Relaxed structures from a DFT study of the C54 TiSi2(001) / 11.9 C atoms per nm² / C54 TiSi2(001) junction

They can include metastable forms and reference structures, such as a clean host or a free molecule. Learned potentials proposed many of the starting structures, and made any amorphous part.

The stack (C7Si60Ti30), relaxed in r2SCAN under constraints:
97
Lattice="8.2279 0 0 -4.1139 7.1682 0 0 0 36" pbc="T T F"
Ti 2.057 1.195 6.5
Si 4.834 1.195 6.5
Si 7.508 1.195 6.5
Ti -2.057 3.584 6.5
Si 0.72 3.584 6.5
Si 3.394 3.584 6.5
Si -3.394 5.973 6.5
Si -0.72 5.973 6.5
Ti 2.057 5.973 6.5
Ti 0 0 8.63
Si 2.777 0 8.63
Si 5.451 0 8.63
Si -1.337 2.389 8.63
Si 1.337 2.389 8.63
Ti 4.114 2.389 8.63
Ti 0 4.779 8.63
Si 2.777 4.779 8.63
Si 5.451 4.779 8.63
Si 0.721 1.185 10.782
Si 3.387 1.203 10.767
Ti 6.166 1.195 10.777
Si -0.722 3.584 10.765
Ti 2.052 3.584 10.783
Si 4.836 3.575 10.782
Ti -2.061 5.972 10.78
Si 0.718 5.967 10.779
Si 3.395 5.973 10.761
Si 1.324 0.016 12.901
Ti 4.14 0.037 12.882
Ti 0.03 2.424 12.888
Si 2.814 2.39 12.913
Si 5.437 2.409 12.902
Si -1.309 4.758 12.9
Si 1.333 4.802 12.902
Ti 4.142 4.811 12.887
Si 2.804 7.141 12.887
Si 7.342 1.292 14.878
Si 3.258 3.731 14.934
Si -0.893 6.115 14.887
Ti 2.001 1.193 15.092
Ti 6.162 3.553 15.118
Ti 2.004 5.976 15.095
Si 4.878 1.06 15.207
Si 0.814 3.488 15.169
Si -3.342 5.825 15.217
C 8.121 0.08 16.01
C 4.013 2.47 16.021
C -0.117 4.864 15.994
C 5.346 0.052 16.834
C 1.267 2.509 16.817
C 5.344 4.805 16.84
Si -1.216 5.068 17.517
Si -0.349 2.245 17.58
Si 2.877 2.356 17.695
Si 2.857 7.075 17.677
Ti 1.317 0.055 17.811
Ti 5.41 2.457 17.815
Ti 1.344 4.825 17.792
Si 3.915 0.163 17.972
Si 3.91 4.906 17.972
C -0.767 3.684 18.84
Si 2.045 1.249 19.977
Si 4.725 1.172 20.013
Ti 7.493 1.214 19.959
Ti 3.373 3.574 19.99
Ti -0.737 5.933 19.982
Si 4.732 5.987 19.999
Si 2.05 6.055 19.982
Si 5.994 3.519 20.129
Si 0.758 3.71 20.105
Si -0.007 0.02 22.129
Si 2.631 0.016 22.114
Si 6.791 2.392 22.139
Si 2.634 4.805 22.122
Ti 5.429 0.012 22.159
Ti 1.306 2.398 22.151
Si 4.108 2.401 22.154
Si -0.034 4.792 22.157
Ti 5.43 4.8 22.161
Si 0.591 1.208 24.291
Ti 3.368 1.208 24.291
Si 6.145 1.208 24.291
Ti -0.746 3.598 24.291
Si 2.031 3.598 24.291
Si 4.705 3.598 24.291
Si -2.083 5.987 24.291
Si 0.591 5.987 24.291
Ti 3.368 5.987 24.291
Ti 1.311 0.014 26.421
Si 4.088 0.014 26.421
Si 6.762 0.014 26.421
Si -0.026 2.403 26.421
Si 2.648 2.403 26.421
Ti 5.425 2.403 26.421
Si -1.466 4.792 26.421
Ti 1.311 4.792 26.421
Si 4.088 4.792 26.421

The stack (C7Si60Ti30), relaxed in r2SCAN under constraints:
97
Lattice="8.2279 0 0 -4.1139 7.1682 0 0 0 36" pbc="T T F"
Ti 2.057 1.195 6.5
Si 4.834 1.195 6.5
Si 7.508 1.195 6.5
Ti -2.057 3.584 6.5
Si 0.72 3.584 6.5
Si 3.394 3.584 6.5
Si -3.394 5.973 6.5
Si -0.72 5.973 6.5
Ti 2.057 5.973 6.5
Ti 0 0 8.63
Si 2.777 0 8.63
Si 5.451 0 8.63
Si -1.337 2.389 8.63
Si 1.337 2.389 8.63
Ti 4.114 2.389 8.63
Ti 0 4.779 8.63
Si 2.777 4.779 8.63
Si 5.451 4.779 8.63
Si 0.719 1.184 10.778
Si 3.393 1.194 10.77
Ti 6.167 1.194 10.778
Si -0.724 3.59 10.775
Ti 2.054 3.585 10.777
Si 4.838 3.572 10.78
Ti -2.057 5.966 10.781
Si 0.72 5.965 10.787
Si 3.393 5.978 10.767
Si 1.332 0.003 12.889
Ti 4.134 0.026 12.899
Ti 0.032 2.416 12.889
Si 2.818 2.388 12.891
Si 5.449 2.404 12.906
Si -1.297 4.775 12.922
Si 1.328 4.795 12.909
Ti 4.141 4.803 12.881
Si 2.804 7.156 12.894
Si 7.328 1.329 14.906
Si 3.235 3.708 14.927
Ti 2.017 1.208 15.016
Si -0.876 6.122 14.971
Ti 6.118 3.571 15.109
Ti 2.012 5.962 15.101
Si 4.896 1.047 15.236
Si 0.791 3.43 15.234
Si 4.878 5.826 15.169
C 8.049 0.027 15.954
C 4.05 2.478 16.018
C -0.099 4.83 16.02
C 5.384 0.039 16.874
C 1.275 2.365 16.852
C 5.376 4.867 16.866
Ti 1.437 0.028 17.513
Si 2.949 2.386 17.642
Si -1.185 4.665 17.645
Si 2.938 7.094 17.634
Ti 5.503 2.369 17.833
Ti 1.338 4.793 17.843
Si 3.971 0.12 18.014
Si -0.153 2.492 18.009
Si 3.911 4.844 17.976
C -2.744 7.099 19.462
Ti 3.409 3.516 20.047
Ti -0.612 1.072 20.062
Si 4.792 1.145 20.063
Si 0.667 3.513 20.065
Si -2.035 3.558 20.073
Ti -0.814 5.954 20.067
Si 2.028 5.973 20.062
Si 2.247 1.29 20.283
Si 4.561 5.77 20.271
Si 6.782 2.325 22.214
Si 0.008 4.737 22.242
Si 2.629 4.738 22.235
Si 4.151 2.334 22.264
Ti 1.326 2.362 22.314
Ti 5.459 4.697 22.31
Si -1.454 7.112 22.312
Ti 1.329 7.118 22.271
Si 4.135 7.117 22.322
Si 0.614 1.141 24.429
Ti 3.391 1.141 24.429
Si 6.168 1.141 24.429
Ti -0.723 3.53 24.429
Si 2.054 3.53 24.429
Si 4.728 3.53 24.429
Si -2.06 5.92 24.429
Si 0.614 5.92 24.429
Ti 3.391 5.92 24.429
Si -0.003 2.336 26.559
Si 2.671 2.336 26.559
Ti 5.448 2.336 26.559
Si -1.443 4.725 26.559
Ti 1.334 4.725 26.559
Si 4.111 4.725 26.559
Ti -2.78 7.114 26.559
Si -0.003 7.114 26.559
Si 2.671 7.114 26.559

The stack (C7Si60Ti30), relaxed in r2SCAN under constraints:
97
Lattice="8.2279 0 0 -4.1139 7.1682 0 0 0 36" pbc="T T F"
Ti 2.057 1.195 6.5
Si 4.834 1.195 6.5
Si 7.508 1.195 6.5
Ti -2.057 3.584 6.5
Si 0.72 3.584 6.5
Si 3.394 3.584 6.5
Si -3.394 5.973 6.5
Si -0.72 5.973 6.5
Ti 2.057 5.973 6.5
Ti 0 0 8.63
Si 2.777 0 8.63
Si 5.451 0 8.63
Si -1.337 2.389 8.63
Si 1.337 2.389 8.63
Ti 4.114 2.389 8.63
Ti 0 4.779 8.63
Si 2.777 4.779 8.63
Si 5.451 4.779 8.63
Si 0.721 1.185 10.781
Si 3.388 1.2 10.769
Ti 6.169 1.189 10.778
Si -0.719 3.593 10.766
Ti 2.053 3.582 10.781
Si 4.831 3.579 10.777
Ti -2.064 5.975 10.781
Si 0.719 5.963 10.785
Si 3.389 5.981 10.775
Si 1.329 0.024 12.906
Ti 4.142 0.038 12.888
Ti 0.021 2.418 12.882
Si 2.807 2.379 12.916
Si 5.438 2.396 12.878
Si -1.302 4.775 12.896
Si 1.325 4.792 12.903
Ti 4.142 4.814 12.888
Si 2.809 7.16 12.929
Si 7.348 1.344 14.934
Si 3.229 3.726 14.922
Si -0.892 6.123 14.904
Ti 6.055 3.561 15.041
Ti 1.983 1.185 15.127
Ti 1.974 5.963 15.133
Si 0.808 3.436 15.187
Si 4.849 5.848 15.235
Si 4.892 1.073 15.269
C -0.061 4.849 15.922
C -0.065 0.129 16.036
C 4.019 2.503 16.026
C 5.276 4.797 16.815
C 5.424 0.105 16.899
C 1.263 2.443 16.87
Si -1.222 4.559 17.36
Si 7.089 0.06 17.687
Si 2.906 2.453 17.697
Ti 1.483 0.005 17.856
Ti 5.471 2.565 17.869
Ti 1.225 5.023 17.926
Si 3.921 4.985 18.049
Si 4.062 0.387 18.091
Si -0.113 2.593 18.086
C -0.906 5.992 18.359
Ti -0.691 1.283 20.122
Si 2.089 1.349 20.11
Si -2.045 3.677 20.139
Si 0.663 3.688 20.123
Ti 3.41 3.677 20.11
Si 2.122 6.132 20.13
Si 4.703 6.074 20.138
Si 4.814 1.352 20.163
Ti -0.631 6.138 20.271
Si 2.698 4.898 22.249
Si 0.031 0.112 22.283
Ti 5.462 0.113 22.314
Si 2.64 0.157 22.315
Si -1.431 2.498 22.258
Ti 1.347 2.501 22.284
Si 4.127 2.517 22.288
Ti -2.75 4.898 22.286
Si 0.057 4.857 22.343
Si 0.629 1.307 24.442
Ti 3.406 1.307 24.442
Si 6.183 1.307 24.442
Ti -0.708 3.696 24.442
Si 2.069 3.696 24.442
Si 4.743 3.696 24.442
Si -2.045 6.086 24.442
Si 0.629 6.086 24.442
Ti 3.406 6.086 24.442
Ti 1.349 0.112 26.573
Si 4.126 0.112 26.573
Si 6.8 0.112 26.573
Si 0.012 2.502 26.573
Si 2.686 2.502 26.573
Ti 5.463 2.502 26.573
Si -1.428 4.891 26.573
Ti 1.349 4.891 26.573
Si 4.126 4.891 26.573

The stack (C7Si58Ti29), relaxed in r2SCAN under constraints:
94
Lattice="8.2279 0 0 -4.1139 7.1682 0 0 0 36" pbc="T T F"
Ti 2.057 1.195 6.5
Si 4.834 1.195 6.5
Si 7.508 1.195 6.5
Ti -2.057 3.584 6.5
Si 0.72 3.584 6.5
Si 3.394 3.584 6.5
Si -3.394 5.973 6.5
Si -0.72 5.973 6.5
Ti 2.057 5.973 6.5
Ti 0 0 8.63
Si 2.777 0 8.63
Si 5.451 0 8.63
Si -1.337 2.389 8.63
Si 1.337 2.389 8.63
Ti 4.114 2.389 8.63
Ti 0 4.779 8.63
Si 2.777 4.779 8.63
Si 5.451 4.779 8.63
Si 0.746 1.18 10.767
Si 3.375 1.2 10.791
Ti 6.174 1.201 10.777
Si -0.735 3.597 10.761
Ti 2.067 3.57 10.785
Si 4.851 3.575 10.773
Ti -2.064 5.976 10.79
Si 0.712 5.987 10.762
Si 3.389 5.978 10.772
Ti 0.007 2.383 12.845
Ti 4.115 0.019 12.917
Si 6.9 0.007 12.888
Si 5.426 2.388 12.931
Ti 4.101 4.742 12.887
Si -1.303 4.795 12.906
Si 1.338 4.81 12.855
Si 1.323 0.003 12.952
Si 2.808 2.369 12.994
Si 0.895 3.514 14.883
Si 7.439 1.323 15.007
Si 4.896 5.781 15.022
Ti 2.073 5.97 15.027
Si -0.894 6.11 15.046
Si 5.031 1.126 15.077
Ti -1.954 3.588 15.108
Si 3.323 3.675 15.169
Ti 1.852 1.218 15.251
C 0.041 4.749 15.946
C 4.02 7.072 16.013
C 4.377 2.489 16.256
C 1.69 1.585 17.446
Ti 0.143 2.98 17.405
Si 0.841 5.641 17.356
Si 5.687 3.488 17.522
Si 2.964 6.67 17.467
Ti -2.449 6.629 17.566
Si 3.514 1.519 17.66
C -0.255 6.91 18.088
C 1.318 4.418 18.7
C 3.909 5.769 18.764
Si 7.032 1.964 19.438
Ti 1.66 2.07 19.583
Si 2.904 4.498 19.733
Ti 1.584 6.811 19.692
Si 4.468 2.175 19.769
Ti 5.636 4.511 19.784
Si -1.129 6.728 19.767
Si -0.049 4.202 19.922
Si -3.602 6.985 19.948
Ti -0.481 0.934 21.904
Si 2.371 0.924 21.864
Si 4.956 0.897 21.859
Si 0.921 3.247 21.883
Si -1.797 3.263 21.882
Ti 3.661 3.309 21.882
Si -3.243 5.686 21.945
Ti -0.449 5.673 21.935
Si 2.302 5.671 21.866
Si 0.263 2.103 24.046
Si 2.937 2.103 24.046
Ti 5.714 2.103 24.046
Si -1.177 4.492 24.046
Ti 1.6 4.492 24.046
Si 4.377 4.492 24.046
Ti -2.514 6.881 24.046
Si 0.263 6.881 24.046
Si 2.937 6.881 24.046
Si 0.88 0.908 26.176
Ti 3.657 0.908 26.176
Si 6.434 0.908 26.176
Ti -0.457 3.297 26.176
Si 2.32 3.297 26.176
Si 4.994 3.297 26.176
Si -1.794 5.687 26.176
Si 0.88 5.687 26.176
Ti 3.657 5.687 26.176

The stack (C7Si60Ti30), relaxed in r2SCAN under constraints:
97
Lattice="8.2279 0 0 -4.1139 7.1682 0 0 0 36" pbc="T T F"
Ti 2.057 1.195 6.5
Si 4.834 1.195 6.5
Si 7.508 1.195 6.5
Ti -2.057 3.584 6.5
Si 0.72 3.584 6.5
Si 3.394 3.584 6.5
Si -3.394 5.973 6.5
Si -0.72 5.973 6.5
Ti 2.057 5.973 6.5
Ti 0 0 8.63
Si 2.777 0 8.63
Si 5.451 0 8.63
Si -1.337 2.389 8.63
Si 1.337 2.389 8.63
Ti 4.114 2.389 8.63
Ti 0 4.779 8.63
Si 2.777 4.779 8.63
Si 5.451 4.779 8.63
Si 0.729 1.18 10.784
Si 3.387 1.198 10.768
Ti 6.172 1.192 10.782
Si -0.718 3.589 10.77
Ti 2.051 3.583 10.775
Si 4.831 3.57 10.779
Ti -2.06 5.973 10.788
Si 0.721 5.972 10.783
Si 3.387 5.977 10.767
Ti 4.134 0.023 12.896
Ti 0.012 2.405 12.883
Si 2.819 2.385 12.882
Si 5.443 2.398 12.907
Si -1.323 4.758 12.905
Si 1.317 4.787 12.899
Ti 4.131 4.799 12.882
Si -2.793 7.167 12.911
Si 2.809 7.152 12.906
Si 7.335 1.313 14.935
Si 3.227 3.709 14.918
Si -0.8 6.087 14.956
Ti 2 1.175 15.117
Ti 6.125 3.583 15.101
Ti 1.993 5.967 15.097
Si 4.918 1.078 15.208
Si 0.78 3.423 15.198
Si 4.8 5.779 15.21
C 8.066 0.025 16.009
C 4.009 2.468 16.006
C -0.104 4.777 16.014
C -1.356 7.119 16.445
C 5.407 0.019 16.833
C 1.24 2.449 16.839
C 5.334 4.784 16.843
Si 2.872 2.386 17.677
Si -1.253 4.648 17.684
Si 2.888 7.058 17.696
Ti 5.407 2.341 17.786
Ti 1.286 4.761 17.783
Ti -2.814 7.145 17.773
Si 3.942 0.008 17.932
Si -0.207 2.469 17.977
Si 3.898 4.843 17.988
Si 4.708 1.126 20
Ti 7.48 1.109 20.009
Si 2.045 1.165 19.982
Si 0.617 3.509 20.005
Ti 3.372 3.495 20.009
Si 6.142 3.541 19.989
Ti -0.748 5.882 19.996
Si 2.035 5.938 19.989
Si 4.709 5.889 20.03
Si 6.737 2.313 22.12
Si -0.031 4.707 22.141
Si 2.619 4.707 22.123
Si -1.502 7.096 22.117
Si 4.089 7.087 22.15
Ti 1.293 2.308 22.16
Si 4.087 2.31 22.151
Ti 5.408 4.698 22.162
Ti 1.292 7.088 22.154
Si 0.569 1.117 24.29
Ti 3.346 1.117 24.29
Si 6.123 1.117 24.29
Ti -0.768 3.506 24.29
Si 2.009 3.506 24.29
Si 4.683 3.506 24.29
Si -2.105 5.895 24.29
Si 0.569 5.895 24.29
Ti 3.346 5.895 24.29
Si -0.048 2.311 26.42
Si 2.626 2.311 26.42
Ti 5.403 2.311 26.42
Si -1.488 4.701 26.42
Ti 1.289 4.701 26.42
Si 4.066 4.701 26.42
Ti -2.825 7.09 26.42
Si -0.048 7.09 26.42
Si 2.626 7.09 26.42

The stack (C7Si64Ti32), relaxed in r2SCAN under constraints:
103
Lattice="8.2279 0 0 -4.1139 7.1682 0 0 0 36" pbc="T T F"
Ti 2.057 1.195 6.5
Si 4.834 1.195 6.5
Si 7.508 1.195 6.5
Ti -2.057 3.584 6.5
Si 0.72 3.584 6.5
Si 3.394 3.584 6.5
Si -3.394 5.973 6.5
Si -0.72 5.973 6.5
Ti 2.057 5.973 6.5
Ti 0 0 8.63
Si 2.777 0 8.63
Si 5.451 0 8.63
Si -1.337 2.389 8.63
Si 1.337 2.389 8.63
Ti 4.114 2.389 8.63
Ti 0 4.779 8.63
Si 2.777 4.779 8.63
Si 5.451 4.779 8.63
Si 0.732 1.185 10.755
Si 3.387 1.19 10.786
Ti 6.169 1.201 10.784
Si -0.735 3.596 10.759
Ti 2.055 3.582 10.769
Si 4.837 3.586 10.79
Ti -2.056 5.974 10.782
Si 0.72 5.985 10.77
Si 3.394 5.967 10.778
Ti -0.023 2.354 12.846
Si 1.336 0.042 12.908
Si 2.811 2.393 12.907
Si 5.441 2.401 12.933
Si -1.346 4.77 12.917
Si 1.334 4.795 12.874
Ti 4.122 4.789 12.938
Si 2.795 7.126 12.891
Ti 0.003 7.156 12.939
Si 0.855 3.485 14.826
Si 7.557 1.16 14.982
Ti 2.175 1.242 15.134
Si 4.828 1.155 15.093
Si 3.33 3.646 15.077
Ti 1.987 5.942 15.092
Si -0.838 5.972 15.071
Si -3.407 6.144 15.089
Ti 6.077 3.667 15.166
C -0.101 4.498 16.036
C -0.701 1.524 16.885
Si 0.861 0.532 17.149
Si 6.053 0.473 17.108
Si 4.25 5.118 17.2
C 2.136 1.77 17.339
Ti 4.062 2.354 17.296
C 5.591 3.782 17.267
Ti 1.723 3.949 17.312
Si -0.86 3.348 17.39
C 2.398 5.883 17.462
C -2.905 6.389 18.496
C 5.378 1.189 18.673
Ti 1.472 1.417 19.507
Ti 5.595 3.677 19.467
Si 0.134 3.87 19.524
Ti 1.476 6.199 19.484
Si 2.894 3.721 19.625
Si -1.298 6.074 19.555
Si 6.931 1.325 19.761
Si 3.996 1.449 19.812
Si 4.026 6.411 19.814
Si 2.111 2.63 21.737
Ti -0.653 2.653 21.745
Si -2.023 5.013 21.681
Si 0.688 5.021 21.735
Ti 3.415 0.183 21.8
Si 6.179 0.213 21.798
Si 0.734 0.265 21.798
Si 4.836 2.622 21.77
Ti 3.456 4.995 21.767
Si 0.063 1.441 23.897
Si 2.731 1.434 23.908
Ti 5.523 1.429 23.911
Si -1.392 3.825 23.89
Ti 1.412 3.817 23.885
Si 4.21 3.811 23.9
Ti -2.693 6.197 23.892
Si 0.094 6.192 23.905
Si 2.744 6.206 23.9
Si 2.128 0.233 26.044
Si 4.802 0.233 26.044
Ti 7.579 0.233 26.044
Si 0.688 2.623 26.044
Ti 3.465 2.623 26.044
Si 6.242 2.623 26.044
Ti -0.649 5.012 26.044
Si 2.128 5.012 26.044
Si 4.802 5.012 26.044
Ti 1.408 1.428 28.174
Si 4.185 1.428 28.174
Si 6.859 1.428 28.174
Si 0.071 3.817 28.174
Si 2.745 3.817 28.174
Ti 5.522 3.817 28.174
Si -1.369 6.207 28.174
Ti 1.408 6.207 28.174
Si 4.185 6.207 28.174

The stack (C7Si60Ti30), relaxed in r2SCAN under constraints:
97
Lattice="8.2279 0 0 -4.1139 7.1682 0 0 0 36" pbc="T T F"
Ti 2.057 1.195 6.5
Si 4.834 1.195 6.5
Si 7.508 1.195 6.5
Ti -2.057 3.584 6.5
Si 0.72 3.584 6.5
Si 3.394 3.584 6.5
Si -3.394 5.973 6.5
Si -0.72 5.973 6.5
Ti 2.057 5.973 6.5
Ti 0 0 8.63
Si 2.777 0 8.63
Si 5.451 0 8.63
Si -1.337 2.389 8.63
Si 1.337 2.389 8.63
Ti 4.114 2.389 8.63
Ti 0 4.779 8.63
Si 2.777 4.779 8.63
Si 5.451 4.779 8.63
Si 3.376 1.201 10.748
Ti 2.051 3.587 10.742
Si 0.728 1.189 10.818
Ti 6.172 1.192 10.766
Si -0.716 3.579 10.8
Si 4.828 3.586 10.768
Ti -2.061 5.974 10.823
Si 0.733 5.959 10.768
Si 3.384 5.975 10.77
Si 2.784 2.412 12.828
Ti -0.028 7.164 12.837
Si 5.438 2.397 12.866
Si 1.312 4.765 12.861
Ti 4.162 4.824 12.897
Si 2.804 7.157 12.904
Si 1.314 0.029 13.009
Ti -0.006 2.381 12.978
Si -1.317 4.743 12.973
Si 4.921 1.134 14.892
Si 3.252 3.679 14.874
Si -0.706 6.086 14.997
Si 7.271 1.221 15.069
Ti 2.197 1.355 15.097
Ti 1.95 5.915 15.083
Ti 5.975 3.526 15.159
Si 0.738 3.378 15.282
Si -3.133 5.887 15.463
C 4.096 2.408 15.906
C 0.257 4.954 16.024
C 3.663 6.903 16.051
C -1.649 6.969 16.339
C 1.036 2.388 16.936
C 5.231 4.672 16.991
C 2.913 6.3 17.158
Ti 0.874 0.057 17.799
Si 3.5 0.061 17.932
Ti 4.964 2.488 17.894
Si -0.545 2.45 17.976
Ti 1.001 4.698 17.962
Si 2.435 2.284 18.125
Si -1.554 4.619 18.111
Si 3.725 4.866 18.082
Si 5.908 0.154 18.171
Si 1.63 1.231 20.168
Ti 7.083 1.24 20.192
Si 4.279 1.254 20.2
Si 0.229 3.575 20.167
Si 5.762 3.643 20.162
Ti 2.996 3.651 20.16
Ti -1.101 6.022 20.183
Si 1.68 6.007 20.19
Si 4.373 6.048 20.158
Ti 5.048 0.046 22.318
Si 7.838 0.045 22.314
Si 2.264 0.057 22.312
Ti 0.93 2.433 22.328
Si 3.722 2.446 22.312
Si 6.376 2.453 22.312
Si -0.378 4.816 22.306
Si 2.256 4.819 22.323
Ti 5.054 4.838 22.311
Si 0.215 1.247 24.463
Ti 2.992 1.247 24.463
Si 5.769 1.247 24.463
Ti -1.122 3.636 24.463
Si 1.655 3.636 24.463
Si 4.329 3.636 24.463
Si -2.459 6.026 24.463
Si 0.215 6.026 24.463
Ti 2.992 6.026 24.463
Ti 0.935 0.052 26.593
Si 3.712 0.052 26.593
Si 6.386 0.052 26.593
Si -0.402 2.442 26.593
Si 2.272 2.442 26.593
Ti 5.049 2.442 26.593
Si -1.842 4.831 26.593
Ti 0.935 4.831 26.593
Si 3.712 4.831 26.593

The stack (C7Si64Ti32), relaxed in r2SCAN under constraints:
103
Lattice="8.2279 0 0 -4.1139 7.1682 0 0 0 36" pbc="T T F"
Ti 2.057 1.195 6.5
Si 4.834 1.195 6.5
Si 7.508 1.195 6.5
Ti -2.057 3.584 6.5
Si 0.72 3.584 6.5
Si 3.394 3.584 6.5
Si -3.394 5.973 6.5
Si -0.72 5.973 6.5
Ti 2.057 5.973 6.5
Ti 0 0 8.63
Si 2.777 0 8.63
Si 5.451 0 8.63
Si -1.337 2.389 8.63
Si 1.337 2.389 8.63
Ti 4.114 2.389 8.63
Ti 0 4.779 8.63
Si 2.777 4.779 8.63
Si 5.451 4.779 8.63
Si 0.701 6.016 10.731
Si 3.4 1.146 10.76
Si 0.714 1.216 10.783
Ti 6.163 1.223 10.776
Si -0.735 3.599 10.805
Ti 2.075 3.56 10.753
Si 4.855 3.59 10.811
Ti -2.061 5.967 10.779
Si 3.398 5.964 10.798
Si 1.394 4.892 12.726
Si 6.941 0.073 12.84
Si 2.869 2.316 12.85
Si 1.374 0.02 12.877
Si -1.483 4.741 12.926
Si 5.469 2.387 12.994
Ti 0.089 2.495 12.981
Ti 4.042 4.746 13.014
Ti 0.013 7.095 12.962
Si 2.054 3.584 14.768
Si -0.045 4.958 14.782
Ti 2.201 1.054 15.038
Si -0.684 1.246 14.991
Ti 2.24 6.089 14.997
Si -3.413 6.169 14.977
Si 4.845 1.139 15.067
Ti 6.015 3.562 15.294
C 2.021 2.611 16.374
C -0.469 4.837 16.602
C -2.624 6.865 16.667
C -0.888 1.815 16.824
Si 6.139 0.424 17.148
C 2.682 5.889 17.296
Si 0.909 1.439 17.361
C 5.195 3.85 17.374
Ti 1.452 4.252 17.441
Ti 3.766 2.386 17.523
Si -0.949 6.44 17.484
Si 4.487 5.549 17.554
Si -1.217 3.458 17.664
C 4.525 0.471 18.044
Ti 1.545 6.257 19.597
Si 2.812 3.723 19.684
Ti 5.521 3.795 19.69
Si 0.109 3.869 19.696
Ti 1.502 1.442 19.843
Si 4.293 1.373 19.764
Si 6.942 1.429 19.838
Si -1.284 6.116 19.811
Si 4.323 6.33 19.837
Ti 3.553 0.221 21.899
Si 6.331 0.226 21.883
Ti -0.508 2.633 21.903
Si 2.252 2.642 21.895
Si 4.93 2.615 21.91
Si -1.885 4.979 21.906
Si 0.791 5.025 21.856
Ti 3.565 4.995 21.854
Si 0.8 0.233 21.965
Si 0.178 1.429 24.045
Si 2.85 1.424 24.038
Ti 5.629 1.418 24.038
Si -1.272 3.814 24.038
Ti 1.52 3.821 24.025
Si 4.309 3.811 24.021
Ti -2.592 6.192 24.047
Si 0.196 6.196 24.021
Si 2.847 6.197 24.016
Si 2.24 0.225 26.178
Si 4.914 0.225 26.178
Ti 7.691 0.225 26.178
Si 0.8 2.615 26.178
Ti 3.577 2.615 26.178
Si 6.354 2.615 26.178
Ti -0.537 5.004 26.178
Si 2.24 5.004 26.178
Si 4.914 5.004 26.178
Ti 1.52 1.42 28.308
Si 4.297 1.42 28.308
Si 6.971 1.42 28.308
Si 0.183 3.809 28.308
Si 2.857 3.809 28.308
Ti 5.634 3.809 28.308
Si -1.257 6.199 28.308
Ti 1.52 6.199 28.308
Si 4.297 6.199 28.308

The stack (C7Si60Ti30), relaxed in r2SCAN under constraints:
97
Lattice="8.2279 0 0 -4.1139 7.1682 0 0 0 36" pbc="T T F"
Ti 2.057 1.195 6.5
Si 4.834 1.195 6.5
Si 7.508 1.195 6.5
Ti -2.057 3.584 6.5
Si 0.72 3.584 6.5
Si 3.394 3.584 6.5
Si -3.394 5.973 6.5
Si -0.72 5.973 6.5
Ti 2.057 5.973 6.5
Ti 0 0 8.63
Si 2.777 0 8.63
Si 5.451 0 8.63
Si -1.337 2.389 8.63
Si 1.337 2.389 8.63
Ti 4.114 2.389 8.63
Ti 0 4.779 8.63
Si 2.777 4.779 8.63
Si 5.451 4.779 8.63
Si 0.726 1.19 10.792
Si 3.369 1.206 10.773
Ti 6.16 1.203 10.758
Si -0.749 3.597 10.768
Ti 2.044 3.592 10.766
Si 4.838 3.583 10.796
Ti -2.065 5.98 10.769
Si 0.724 5.974 10.794
Si 3.378 5.972 10.767
Ti 4.081 0.013 12.904
Ti -0.011 2.418 12.881
Si 2.732 2.392 12.927
Si 5.417 2.36 12.922
Si -1.385 4.771 12.933
Si 1.309 4.753 12.932
Ti 4.099 4.792 12.911
Si -2.793 7.141 12.938
Si 2.695 7.133 12.885
Si -0.581 1.057 14.843
Si 3.564 3.466 14.965
Si -0.553 5.847 14.969
Si 4.585 1.222 15.13
Si 0.513 3.604 15.143
Ti 2.032 1.147 15.176
Ti 6.17 3.505 15.172
Ti 2.043 5.923 15.167
Si 4.621 5.978 15.173
C 6.195 1.177 15.979
C 2.109 3.596 16.062
C -2.006 5.972 16.068
C 3.608 1.096 16.9
C -0.507 3.475 16.917
C 3.609 5.882 16.916
Ti -0.467 1.127 17.487
Si 5.215 1.045 17.764
Si 1.118 3.531 17.767
Ti 3.68 3.515 17.792
Si -3.012 5.802 17.801
Ti -0.473 5.92 17.797
Si 2.154 1.23 17.982
Si -1.976 3.619 17.998
Si 2.118 5.983 17.972
C -0.421 1.112 19.459
Ti 5.822 2.22 20.082
Si 2.992 2.29 20.063
Si -1.137 4.666 20.079
Ti 1.609 4.666 20.073
Si 4.393 4.709 20.069
Ti -2.611 7.104 20.092
Si 0.251 7.105 20.056
Si 0.456 2.443 20.308
Si 2.786 6.937 20.283
Si 4.986 3.476 22.228
Si 0.84 5.888 22.25
Si 0.867 1.095 22.329
Ti 3.658 1.096 22.277
Si 6.448 1.097 22.332
Ti -0.464 3.516 22.332
Si 2.363 3.481 22.273
Ti 3.672 5.848 22.32
Si -1.78 5.886 22.251
Si -1.18 2.294 24.44
Ti 1.597 2.294 24.44
Si 4.374 2.294 24.44
Ti -2.517 4.683 24.44
Si 0.26 4.683 24.44
Si 2.934 4.683 24.44
Si -3.854 7.073 24.44
Si -1.18 7.073 24.44
Ti 1.597 7.073 24.44
Ti -0.46 1.099 26.57
Si 2.317 1.099 26.57
Si 4.991 1.099 26.57
Si -1.797 3.489 26.57
Si 0.877 3.489 26.57
Ti 3.654 3.489 26.57
Si -3.237 5.878 26.57
Ti -0.46 5.878 26.57
Si 2.317 5.878 26.57
